Relaxed structures: P63/mmc RhTe(10-10) on P-4m2 AlGaAs2(100) [zincblende (110)]

1 cell of RhTe(10-10) on 1 of AlGaAs2(100), with [1-210] along [010]; the film is strained by −0.2% and −0.4% in the plane and +0.5% along its normal. The learned potential PET-MAD placed the film on the substrate, for up to three pairs of terminations. DFT then relaxed up to 6 Å on each side of the interface, with the rest of the substrate held and the rest of the film rigid, and the same atoms of each slab alone.

The interface (6 Al, 12 As, 6 Ga, 8 Rh and 8 Te atoms), relaxed in r2SCAN+rVV10:
40
Lattice="3.9959 0 0 0 5.6719 0 0 0 50.4" pbc="T T F"
As 1.995 4.082 6.935
Ga 3.993 5.254 7.627
Al 1.998 2.846 9.067
As 3.994 1.431 9.185
As 2.001 4.216 11.139
Ga 0.004 5.653 11.183
As 0 1.421 13.161
Al 1.998 2.836 13.161
Ga 0 0 15.159
As 1.998 4.251 15.159
As 0 1.421 17.157
Al 1.998 2.836 17.157
Ga 0 0 19.155
As 1.998 4.251 19.155
As 0 1.421 21.153
Al 1.998 2.836 21.153
Ga 0 0 23.151
As 1.998 4.251 23.151
Al 1.996 2.808 25.112
As 3.994 1.393 25.19
As 1.994 4.247 27.072
Ga 3.992 5.666 27.251
Al 1.992 2.731 28.954
As 3.99 1.379 29.326
Te 1.99 4.449 30.974
Rh 3.988 0.39 31.636
Rh 3.987 3.203 32.314
Te 1.989 1.733 33.08
Te 3.986 4.807 34.319
Rh 1.988 0.538 35.443
Rh 1.987 3.388 35.4
Te 3.986 1.955 36.605
Te 1.988 4.791 37.757
Rh 3.988 0.534 38.941
Rh 3.985 3.375 38.94
Te 1.988 1.955 40.035
Te 3.983 4.789 41.295
Rh 1.985 0.582 42.263
Rh 1.988 3.322 42.266
Te 3.983 1.953 43.512

The strained slab of P63/mmc RhTe(10-10) alone (8 Rh and 8 Te atoms), relaxed in r2SCAN+rVV10:
16
Lattice="3.9959 0 0 0 5.6719 0 0 0 25.92" pbc="T T F"
Te 1.985 4.789 6.687
Rh 3.984 0.512 7.894
Rh 3.982 3.393 7.894
Te 1.985 1.953 8.861
Te 3.983 4.789 10.104
Rh 1.986 0.534 11.22
Rh 1.985 3.372 11.219
Te 3.983 1.953 12.381
Te 1.986 4.789 13.534
Rh 3.985 0.533 14.717
Rh 3.982 3.374 14.716
Te 1.985 1.953 15.811
Te 3.981 4.788 17.072
Rh 1.983 0.58 18.04
Rh 1.986 3.321 18.043
Te 3.981 1.951 19.288

The interface (6 Al, 12 As, 6 Ga, 8 Rh and 8 Te atoms), relaxed in r2SCAN+rVV10:
40
Lattice="3.9959 0 0 0 5.6719 0 0 0 50.4" pbc="T T F"
As 3.987 1.241 6.927
Al 1.989 2.427 7.584
Ga 0 0.022 9.074
As 1.997 4.26 9.166
As 3.993 1.405 11.141
Al 1.996 2.828 11.166
Ga 0 0 13.152
As 1.998 4.251 13.152
As 0 1.421 15.149
Al 1.998 2.836 15.149
Ga 0 0 17.147
As 1.998 4.251 17.147
As 0 1.421 19.145
Al 1.998 2.836 19.145
Ga 0 0 21.143
As 1.998 4.251 21.143
As 0 1.421 23.141
Al 1.998 2.836 23.141
Ga 0.001 5.644 25.096
As 1.999 4.226 25.184
As 0.002 1.417 27.054
Al 2 2.828 27.238
Ga 0.002 5.558 28.925
As 2 4.204 29.32
Te 0.003 1.609 30.964
Rh 2.001 3.231 31.62
Rh 2.001 0.376 32.31
Te 0.003 4.577 33.073
Te 2.001 1.978 34.314
Rh 0.003 0.561 35.398
Rh 0.003 3.383 35.436
Te 2.001 4.799 36.601
Te 0.003 1.963 37.753
Rh 2 0.547 38.936
Rh 2.003 3.378 38.936
Te 0.003 4.799 40.03
Te 1.998 1.961 41.291
Rh 0.004 0.494 42.262
Rh 0 3.426 42.259
Te 1.998 4.796 43.507
